Relaxed structures: Pnma BaCu2S2(101) on Fm-3m SrF2(111)

1 cell of BaCu2S2(101) on 4 of SrF2(111), with [010] along [10-1]; the film is strained by +2.4% and +2.0% in the plane and −2.0% along its normal. The learned potential PET-MAD placed the film on the substrate, for up to three pairs of terminations. DFT then relaxed up to 6 Å on each side of the interface, with the rest of the substrate held and the rest of the film rigid, and the same atoms of each slab alone.

The interface (16 Ba, 32 Cu, 48 F, 32 S and 24 Sr atoms), relaxed in r2SCAN+rVV10:
152
Lattice="4.0827 0 0 0 14.143 0 0 0 60.48" pbc="T T F"
F 0.004 0.002 7.184
F 2.046 3.538 7.184
F 0.004 7.074 7.184
F 2.046 10.609 7.184
Sr 2.043 1.178 7.999
Sr 0.002 4.714 7.999
Sr 2.043 8.249 7.999
Sr 0.002 11.785 7.999
F 0.004 2.357 8.838
F 2.045 5.893 8.838
F 0.004 9.428 8.838
F 2.045 12.964 8.838
F 2.043 1.18 10.476
F 0.001 4.716 10.476
F 2.043 8.252 10.476
F 0.001 11.787 10.476
Sr 4.081 2.357 11.315
Sr 2.039 5.893 11.315
Sr 4.081 9.429 11.315
Sr 2.039 12.965 11.315
F 0 0 12.152
F 2.041 3.536 12.152
F 0 7.072 12.152
F 2.041 10.607 12.152
F 0 2.357 13.819
F 2.041 5.893 13.819
F 0 9.429 13.819
F 2.041 12.964 13.819
Sr 0 0 14.652
Sr 2.041 3.536 14.652
Sr 0 7.072 14.652
Sr 2.041 10.607 14.652
F 2.041 1.179 15.485
F 0 4.714 15.485
F 2.041 8.25 15.485
F 0 11.786 15.485
F 0 0 17.152
F 2.041 3.536 17.152
F 0 7.072 17.152
F 2.041 10.607 17.152
Sr 2.041 1.179 17.986
Sr 0 4.714 17.986
Sr 2.041 8.25 17.986
Sr 0 11.786 17.986
F 0 2.357 18.819
F 2.041 5.893 18.819
F 0 9.429 18.819
F 2.041 12.964 18.819
F 2.041 1.179 20.486
F 0 4.714 20.486
F 2.041 8.25 20.486
F 0 11.786 20.486
Sr 0.025 2.359 21.324
Sr 2.06 5.902 21.313
Sr 4.061 9.436 21.326
Sr 2.017 12.958 21.304
F 4.034 0.031 22.139
F 0.034 7.058 22.149
F 2.086 3.504 22.21
F 2.003 10.635 22.158
F 2.139 5.827 23.771
F 3.994 9.431 23.757
F 1.918 13.126 23.754
F 0.129 2.342 23.914
Sr 0.046 7.11 24.645
Sr 3.966 14.093 24.61
Sr 2.172 3.659 24.704
Sr 1.866 10.52 24.692
F 2.083 8.144 25.208
F 3.8 11.804 25.324
F 0.25 4.862 25.693
F 1.375 13.611 26.461
S 3.161 2.179 27.085
S 1.137 9.958 27.597
Cu 1.116 1.354 27.742
Ba 3.307 12.553 27.887
Cu 1.127 7.858 28.406
Cu 3.17 9.445 28.599
Ba 1.039 4.425 28.75
S 3.16 6.914 29.148
Cu 3.127 1.605 29.336
S 1.152 0.172 29.773
S 3.191 10.973 30.492
Cu 1.16 12.154 30.667
S 3.15 3.296 30.935
Cu 3.159 5.846 31.262
Ba 1.137 8.815 31.35
Cu 1.112 3.246 32.066
Ba 3.175 0.358 32.238
S 1.124 5.929 32.504
Cu 3.167 11.124 32.894
S 1.125 12.315 33.087
S 3.165 8.952 33.862
S 1.127 2.036 34.13
Cu 1.121 7.536 34.282
Ba 3.165 4.689 34.514
Cu 1.119 13.87 34.882
Cu 3.167 1.576 35.349
Ba 1.124 10.757 35.726
Cu 3.16 7.915 35.952
S 3.161 13.41 36.102
S 1.123 6.492 36.371
S 3.165 3.127 37.147
Cu 1.126 4.322 37.344
S 3.166 9.515 37.729
Ba 1.123 0.947 38.049
Cu 3.167 12.273 38.131
Cu 1.125 9.427 38.833
Ba 3.168 6.611 38.914
S 1.124 12.182 39.232
Cu 3.167 3.235 39.622
S 1.125 4.426 39.816
S 3.165 1.062 40.591
S 1.127 8.289 40.858
Cu 1.121 13.79 41.01
Ba 3.165 10.943 41.243
Cu 1.119 5.981 41.611
Cu 3.167 7.83 42.077
Ba 1.124 2.867 42.454
Cu 3.16 0.026 42.681
S 3.161 5.521 42.83
S 1.123 12.745 43.1
S 3.165 9.381 43.876
Cu 1.126 10.575 44.072
S 3.166 1.626 44.458
Ba 1.123 7.2 44.777
Cu 3.167 4.383 44.86
Cu 1.125 1.538 45.562
Ba 3.168 12.864 45.643
S 1.124 4.293 45.961
Cu 3.167 9.488 46.351
S 1.125 10.68 46.544
S 3.165 7.316 47.319
S 1.127 0.4 47.587
Cu 1.121 5.901 47.739
Ba 3.165 3.053 47.971
Cu 1.116 12.258 48.321
Cu 3.16 13.989 48.747
Ba 1.121 9.159 49.162
Cu 3.156 6.319 49.415
S 3.166 11.761 49.571
S 1.125 4.81 49.832
S 3.169 1.389 50.539
Cu 1.124 2.659 50.879
S 3.159 7.791 51.227
Ba 1.126 13.379 51.497
Cu 3.174 10.707 51.766
Cu 1.112 8.505 52.083
Ba 3.163 5.01 52.305
S 1.134 10.635 52.749
Cu 3.155 1.995 52.755
S 1.118 2.828 53.318

The strained slab of Pnma BaCu2S2(101) alone (16 Ba, 32 Cu and 32 S atoms), relaxed in r2SCAN+rVV10:
80
Lattice="4.0827 0 0 0 14.143 0 0 0 40.32" pbc="T T F"
S 2.995 2.388 7.076
S 1.123 10.097 7.4
Cu 0.911 1.582 7.694
Ba 3.179 12.561 7.772
Cu 1.107 8.023 8.299
Cu 3.159 9.52 8.446
Ba 1.056 4.552 8.774
S 3.139 7.063 9.094
Cu 2.92 1.785 9.255
S 1.189 0.109 9.522
S 3.18 11.024 10.373
Cu 1.137 12.179 10.557
S 3.141 3.346 10.913
Cu 3.153 5.978 11.201
Ba 1.127 8.862 11.239
Cu 1.105 3.25 11.999
Ba 3.176 0.374 12.085
S 1.117 5.958 12.398
Cu 3.16 11.153 12.788
S 1.117 12.344 12.982
S 3.158 8.981 13.757
S 1.119 2.065 14.024
Cu 1.113 7.565 14.176
Ba 3.157 4.718 14.409
Cu 1.111 13.899 14.777
Cu 3.159 1.605 15.243
Ba 1.117 10.786 15.621
Cu 3.152 7.944 15.847
S 3.154 13.439 15.996
S 1.115 6.521 16.266
S 3.158 3.156 17.042
Cu 1.118 4.351 17.238
S 3.159 9.544 17.624
Ba 1.116 0.976 17.943
Cu 3.159 12.302 18.026
Cu 1.118 9.456 18.728
Ba 3.16 6.64 18.809
S 1.117 12.212 19.127
Cu 3.16 3.264 19.517
S 1.117 4.455 19.71
S 3.158 1.091 20.486
S 1.119 8.318 20.753
Cu 1.113 13.819 20.905
Ba 3.157 10.972 21.137
Cu 1.111 6.01 21.505
Cu 3.159 7.859 21.972
Ba 1.117 2.896 22.349
Cu 3.152 0.055 22.575
S 3.154 5.55 22.725
S 1.115 12.774 22.994
S 3.158 9.41 23.77
Cu 1.118 10.605 23.967
S 3.159 1.655 24.352
Ba 1.116 7.23 24.672
Cu 3.159 4.412 24.754
Cu 1.118 1.567 25.456
Ba 3.16 12.893 25.538
S 1.117 4.322 25.855
Cu 3.16 9.517 26.245
S 1.117 10.709 26.439
S 3.158 7.345 27.214
S 1.119 0.429 27.481
Cu 1.113 5.93 27.633
Ba 3.157 3.082 27.866
Cu 1.109 12.287 28.215
Cu 3.153 14.018 28.641
Ba 1.114 9.188 29.056
Cu 3.149 6.348 29.309
S 3.159 11.79 29.466
S 1.117 4.839 29.727
S 3.161 1.418 30.433
Cu 1.116 2.688 30.774
S 3.152 7.82 31.122
Ba 1.118 13.408 31.392
Cu 3.167 10.736 31.661
Cu 1.105 8.534 31.978
Ba 3.156 5.039 32.2
Cu 3.147 2.024 32.649
S 1.126 10.664 32.643
S 1.11 2.857 33.213

The interface (16 Ba, 32 Cu, 48 F, 32 S and 24 Sr atoms), relaxed in r2SCAN+rVV10:
152
Lattice="4.0827 0 0 0 14.143 0 0 0 60.48" pbc="T T F"
F 0.004 0.002 7.291
F 2.046 3.538 7.291
F 0.004 7.074 7.291
F 2.046 10.609 7.291
Sr 2.043 1.178 8.107
Sr 0.002 4.714 8.107
Sr 2.043 8.249 8.107
Sr 0.002 11.785 8.107
F 0.004 2.357 8.945
F 2.045 5.893 8.945
F 0.004 9.428 8.945
F 2.045 12.964 8.945
F 2.043 1.18 10.583
F 0.001 4.716 10.583
F 2.043 8.252 10.583
F 0.001 11.787 10.583
Sr 4.081 2.357 11.423
Sr 2.039 5.893 11.423
Sr 4.081 9.429 11.423
Sr 2.039 12.965 11.423
F 0 0 12.26
F 2.041 3.536 12.26
F 0 7.072 12.26
F 2.041 10.607 12.26
F 0 2.357 13.926
F 2.041 5.893 13.926
F 0 9.429 13.926
F 2.041 12.964 13.926
Sr 0 0 14.76
Sr 2.041 3.536 14.76
Sr 0 7.072 14.76
Sr 2.041 10.607 14.76
F 2.041 1.179 15.593
F 0 4.714 15.593
F 2.041 8.25 15.593
F 0 11.786 15.593
F 0 0 17.26
F 2.041 3.536 17.26
F 0 7.072 17.26
F 2.041 10.607 17.26
Sr 2.041 1.179 18.093
Sr 0 4.714 18.093
Sr 2.041 8.25 18.093
Sr 0 11.786 18.093
F 0 2.357 18.927
F 2.041 5.893 18.927
F 0 9.429 18.927
F 2.041 12.964 18.927
F 2.041 1.179 20.593
F 0 4.714 20.593
F 2.041 8.25 20.593
F 0 11.786 20.593
Sr 0 2.353 21.444
Sr 4.082 9.382 21.39
Sr 2.041 12.998 21.398
Sr 2.041 5.911 21.467
F 2.04 10.608 22.162
F 2.042 3.556 22.274
F 0 7.06 22.254
F 4.082 14.116 22.268
F 0.003 2.172 23.936
F 4.079 9.273 23.925
F 2.039 13.088 23.895
F 2.042 6.329 23.989
Sr 2.037 10.671 24.526
Sr 2.043 3.53 24.718
F 0.002 4.715 24.799
Sr 0.001 7.037 24.911
Sr 4.08 14.091 24.856
F 4.078 11.583 25.246
F 2.047 1.421 25.98
F 2.034 8.917 26.261
S 2.032 12.603 27.206
S 2.052 4.805 27.487
Ba 4.076 10.162 27.792
Cu 4.071 13.215 27.944
Cu 2.013 6.892 28.275
Cu 0.011 4.68 28.531
Ba 2.042 1.936 28.689
S 4.065 7.53 29.177
Cu 2.03 12.668 29.609
S 0.002 14.081 29.966
S 2.035 10.513 30.502
S 4.082 3.681 30.712
Cu 4.073 9.151 30.936
Ba 2.033 6.276 31.252
Cu 4.069 1.527 31.645
Cu 2.03 3.144 32.01
Ba 4.078 12.361 32.427
Cu 2.031 9.519 32.653
S 2.032 0.871 32.802
S 4.077 8.096 33.072
S 2.036 4.731 33.848
Cu 4.079 5.926 34.045
S 2.037 11.12 34.43
Ba 4.077 2.551 34.749
Cu 2.038 13.877 34.832
Cu 4.079 11.031 35.534
Ba 2.039 8.215 35.615
S 4.078 13.787 35.933
Cu 2.038 4.839 36.323
S 4.078 6.031 36.517
S 2.036 2.667 37.292
S 4.081 9.894 37.559
Cu 4.074 1.251 37.711
Ba 2.036 12.547 37.943
Cu 4.073 7.585 38.311
Cu 2.038 9.434 38.778
Ba 4.078 4.472 39.155
Cu 2.031 1.63 39.381
S 2.032 7.125 39.531
S 4.077 0.207 39.8
S 2.036 10.985 40.576
Cu 4.079 12.18 40.773
S 2.037 3.23 41.158
Ba 4.077 8.805 41.478
Cu 2.038 5.988 41.56
Ba 2.039 0.326 42.344
Cu 4.079 3.142 42.263
S 4.078 5.898 42.661
Cu 2.038 11.093 43.051
S 4.078 12.284 43.245
S 2.036 8.921 44.02
S 4.081 2.005 44.288
Cu 4.074 7.505 44.439
Ba 2.036 4.658 44.672
Cu 4.073 13.839 45.04
Cu 2.038 1.545 45.506
Ba 4.078 10.726 45.884
Cu 2.031 7.884 46.11
S 2.032 13.379 46.259
S 4.077 6.461 46.529
S 2.036 3.096 47.305
Cu 4.079 4.291 47.502
S 2.037 9.484 47.887
Ba 4.077 0.916 48.206
Cu 2.038 12.242 48.289
Ba 2.038 6.555 49.025
Cu 4.079 9.422 49.056
S 4.079 12.121 49.386
Cu 2.037 3.236 49.744
S 4.078 4.408 49.91
S 2.034 1.148 50.764
Cu 0.005 13.735 51.043
S 4.079 8.381 51.172
Ba 2.037 10.902 51.484
Cu 4.07 5.878 51.797
Cu 2.029 7.419 51.977
Ba 4.077 2.876 52.518
Cu 2.044 13.87 52.654
S 2.033 5.338 52.879
S 0.004 12.997 53.198

The strained slab of Pnma BaCu2S2(101) alone (16 Ba, 32 Cu and 32 S atoms), relaxed in r2SCAN+rVV10:
80
Lattice="4.0827 0 0 0 14.143 0 0 0 40.32" pbc="T T F"
S 2.032 12.601 7.104
S 2.04 4.764 7.631
Cu 4.073 13.373 7.681
Ba 4.076 10.379 8.07
Cu 2.02 6.869 8.337
Cu 4.081 4.708 8.579
Ba 2.036 2.04 8.92
S 4.067 7.619 9.173
Cu 2.037 12.736 9.518
S 4.077 14.023 9.889
S 2.036 10.579 10.555
S 4.077 3.65 10.84
Cu 4.063 9.087 11.009
Ba 2.032 6.242 11.244
Cu 4.072 1.442 11.651
Cu 2.033 3.128 12.086
Ba 4.077 12.353 12.45
Cu 2.03 9.511 12.676
S 2.032 0.863 12.826
S 4.076 8.088 13.095
S 2.035 4.723 13.871
Cu 4.079 5.918 14.068
S 2.036 11.111 14.453
Ba 4.076 2.543 14.773
Cu 2.037 13.869 14.855
Ba 2.038 8.207 15.639
Cu 4.078 11.023 15.557
S 4.077 13.779 15.956
Cu 2.038 4.831 16.346
S 4.077 6.022 16.54
S 2.035 2.658 17.315
S 4.08 9.885 17.582
Cu 4.074 1.243 17.734
Ba 2.035 12.539 17.967
Cu 4.072 7.577 18.335
Cu 2.037 9.426 18.801
Ba 4.077 4.463 19.179
Cu 2.03 1.622 19.405
S 2.032 7.117 19.554
S 4.076 0.199 19.824
S 2.035 10.977 20.6
Cu 4.079 12.171 20.796
S 2.036 3.222 21.182
Ba 4.076 8.796 21.501
Cu 2.037 5.979 21.584
Cu 4.078 3.134 22.286
Ba 2.038 0.317 22.367
S 4.077 5.889 22.685
Cu 2.038 11.084 23.075
S 4.077 12.276 23.268
S 2.035 8.912 24.044
S 4.08 1.996 24.311
Cu 4.074 7.497 24.463
Ba 2.035 4.649 24.695
Cu 4.072 13.831 25.063
Cu 2.037 1.537 25.53
Ba 4.077 10.717 25.907
Cu 2.03 7.875 26.133
S 2.032 13.37 26.283
S 4.076 6.452 26.552
S 2.035 3.087 27.328
Cu 4.079 4.282 27.525
S 2.036 9.476 27.91
Ba 4.076 0.907 28.23
Cu 2.037 12.233 28.312
Ba 2.037 6.546 29.048
Cu 4.079 9.414 29.079
S 4.078 12.113 29.41
Cu 2.036 3.228 29.767
S 4.077 4.4 29.934
S 2.033 1.139 30.787
Cu 0.004 13.727 31.067
S 4.078 8.373 31.196
Ba 2.037 10.894 31.508
Cu 4.069 5.869 31.82
Cu 2.028 7.41 32.001
Ba 4.076 2.867 32.541
Cu 2.043 13.861 32.677
S 2.032 5.33 32.902
S 0.003 12.989 33.221

The interface (16 Ba, 32 Cu, 48 F, 32 S and 24 Sr atoms), relaxed in r2SCAN+rVV10:
152
Lattice="4.0827 0 0 0 14.143 0 0 0 60.48" pbc="T T F"
F 0.004 0.002 6.62
F 2.046 3.538 6.62
F 0.004 7.074 6.62
F 2.046 10.609 6.62
Sr 2.043 1.178 7.436
Sr 0.002 4.714 7.436
Sr 2.043 8.249 7.436
Sr 0.002 11.785 7.436
F 0.004 2.357 8.274
F 2.045 5.893 8.274
F 0.004 9.428 8.274
F 2.045 12.964 8.274
F 2.043 1.18 9.912
F 0.001 4.716 9.912
F 2.043 8.252 9.912
F 0.001 11.787 9.912
Sr 4.081 2.357 10.752
Sr 2.039 5.893 10.752
Sr 4.081 9.429 10.752
Sr 2.039 12.965 10.752
F 0 0 11.589
F 2.041 3.536 11.589
F 0 7.072 11.589
F 2.041 10.607 11.589
F 0 2.357 13.255
F 2.041 5.893 13.255
F 0 9.429 13.255
F 2.041 12.964 13.255
Sr 0 0 14.089
Sr 2.041 3.536 14.089
Sr 0 7.072 14.089
Sr 2.041 10.607 14.089
F 2.041 1.179 14.922
F 0 4.714 14.922
F 2.041 8.25 14.922
F 0 11.786 14.922
F 0 0 16.589
F 2.041 3.536 16.589
F 0 7.072 16.589
F 2.041 10.607 16.589
Sr 2.041 1.179 17.422
Sr 0 4.714 17.422
Sr 2.041 8.25 17.422
Sr 0 11.786 17.422
F 0 2.357 18.256
F 2.041 5.893 18.256
F 0 9.429 18.256
F 2.041 12.964 18.256
F 2.041 1.179 19.922
F 0 4.714 19.922
F 2.041 8.25 19.922
F 0 11.786 19.922
Sr 2.052 5.885 20.709
Sr 0.018 2.353 20.755
Sr 4.064 9.439 20.776
Sr 2.038 12.967 20.776
F 4.078 0.007 21.603
F 2.074 3.542 21.601
F 0.022 7.065 21.553
F 2.007 10.602 21.673
F 2.093 5.945 23.145
F 0.081 2.374 23.218
F 2.031 12.993 23.243
F 3.981 9.322 23.273
Sr 0.051 6.98 24.002
Sr 0.016 0.048 24.11
Sr 2.165 3.494 24.092
Sr 1.992 10.719 24.197
F 0.166 4.632 24.844
F 4.034 11.885 24.803
F 2.072 1.199 24.854
F 2.392 6.39 25.733
S 0.482 8.996 26.397
Cu 2.518 8.418 27.109
Ba 0.41 5.646 27.249
S 2.46 3.313 27.932
Cu 0.423 2.234 28.042
S 0.423 14.128 28.709
S 2.502 7.269 29.207
Cu 2.46 13.282 29.279
Ba 0.463 9.968 29.371
Cu 2.46 4.94 29.777
Cu 0.461 6.835 30.345
Ba 2.486 1.939 30.706
Cu 0.421 13.218 30.881
S 0.435 4.507 31.02
S 2.505 11.707 31.133
S 0.456 8.443 32.079
Cu 2.496 9.571 32.251
S 0.454 0.621 32.636
Cu 0.455 3.379 33.038
Ba 2.494 6.196 32.956
Cu 2.496 0.533 33.741
Ba 0.456 11.86 33.822
S 2.495 3.289 34.139
Cu 0.455 8.484 34.529
S 2.495 9.675 34.723
S 0.453 6.311 35.498
S 2.498 13.539 35.766
Cu 2.491 4.896 35.917
Ba 0.453 2.049 36.15
Cu 2.49 11.23 36.518
Cu 0.455 13.079 36.984
Ba 2.495 8.116 37.362
Cu 0.448 5.275 37.588
S 0.449 10.77 37.737
S 2.494 3.852 38.007
S 0.453 0.487 38.783
Cu 2.496 1.681 38.98
S 0.454 6.875 39.365
Ba 2.494 12.45 39.684
Cu 0.455 9.633 39.767
Cu 2.496 6.787 40.469
Ba 0.456 3.97 40.55
S 2.495 9.542 40.868
Cu 0.455 0.594 41.258
S 2.495 1.786 41.452
S 0.453 12.565 42.227
S 2.498 5.649 42.494
Cu 2.491 11.15 42.646
Ba 0.453 8.302 42.878
Cu 2.49 3.341 43.246
Cu 0.455 5.19 43.713
Ba 2.495 0.227 44.09
Cu 0.448 11.528 44.316
S 0.449 2.881 44.466
S 2.494 10.105 44.735
S 0.453 6.74 45.511
Cu 2.496 7.935 45.708
S 0.454 13.129 46.093
Ba 2.494 4.56 46.413
Cu 0.455 1.743 46.495
Cu 2.496 13.041 47.198
Ba 0.456 10.224 47.279
S 2.495 1.653 47.597
Cu 0.455 6.848 47.986
S 2.495 8.04 48.18
S 0.457 4.732 49.115
S 2.496 11.934 49.194
Cu 2.473 3.22 49.325
Ba 0.45 0.32 49.507
Cu 2.49 9.621 49.894
Cu 0.449 11.501 50.464
Cu 0.434 3.113 50.917
Ba 2.495 6.487 50.901
S 0.453 9.209 51.045
S 2.482 2.195 51.453
Cu 2.492 14.104 52.144
S 0.449 12.99 52.32
Ba 2.491 10.681 52.997
Cu 0.454 8.023 53.162
S 2.496 7.648 53.87

The strained slab of Pnma BaCu2S2(101) alone (16 Ba, 32 Cu and 32 S atoms), relaxed in r2SCAN+rVV10:
80
Lattice="4.0827 0 0 0 14.143 0 0 0 40.96" pbc="T T F"
S 0.493 8.806 6.722
Cu 2.534 8.447 7.359
Ba 0.491 5.763 7.598
S 2.531 3.443 8.28
Cu 0.49 2.345 8.442
S 0.484 0.102 9.123
S 2.534 7.226 9.557
Ba 0.495 9.954 9.682
Cu 2.522 13.353 9.665
Cu 2.531 4.955 10.136
Cu 0.493 6.82 10.697
Ba 2.532 1.967 11.076
Cu 0.479 13.216 11.239
S 0.49 4.503 11.402
S 2.538 11.707 11.454
S 0.494 8.447 12.416
Cu 2.536 9.573 12.609
S 0.493 0.623 12.995
Ba 2.533 6.198 13.314
Cu 0.494 3.381 13.396
Cu 2.535 0.535 14.099
Ba 0.495 11.862 14.18
S 2.534 3.29 14.498
Cu 0.495 8.486 14.888
S 2.534 9.677 15.081
S 0.492 6.313 15.856
S 2.537 13.54 16.124
Cu 2.531 4.898 16.276
Ba 0.492 2.051 16.508
Cu 2.529 11.232 16.876
Cu 0.494 13.081 17.343
Ba 2.534 8.118 17.72
Cu 0.487 5.277 17.946
S 0.489 10.772 18.095
S 2.533 3.854 18.365
S 0.492 0.488 19.141
Cu 2.536 1.683 19.338
S 0.493 6.877 19.723
Ba 2.533 12.452 20.043
Cu 0.494 9.634 20.125
Cu 2.535 6.789 20.827
Ba 0.495 3.972 20.908
S 2.534 9.544 21.226
Cu 0.495 0.596 21.616
S 2.534 1.788 21.81
S 0.492 12.567 22.585
S 2.537 5.651 22.852
Cu 2.531 11.152 23.004
Ba 0.492 8.304 23.237
Cu 2.529 3.343 23.605
Cu 0.494 5.192 24.071
Ba 2.534 0.229 24.448
Cu 0.487 11.53 24.674
S 0.489 2.882 24.824
S 2.533 10.107 25.093
S 0.492 6.742 25.87
Cu 2.536 7.937 26.066
S 0.493 13.131 26.452
Ba 2.533 4.562 26.771
Cu 0.494 1.745 26.853
Ba 0.495 10.226 27.637
Cu 2.535 13.042 27.556
S 2.534 1.655 27.955
Cu 0.495 6.85 28.345
S 2.534 8.042 28.538
S 0.496 4.734 29.474
S 2.535 11.936 29.552
Cu 2.513 3.222 29.684
Ba 0.49 0.322 29.865
Cu 2.53 9.623 30.252
Cu 0.489 11.503 30.822
Cu 0.473 3.115 31.275
Ba 2.535 6.489 31.259
S 0.492 9.211 31.403
S 2.521 2.197 31.811
Cu 2.531 14.106 32.502
S 0.488 12.992 32.678
Ba 2.531 10.683 33.355
Cu 0.494 8.025 33.52
S 2.535 7.65 34.228
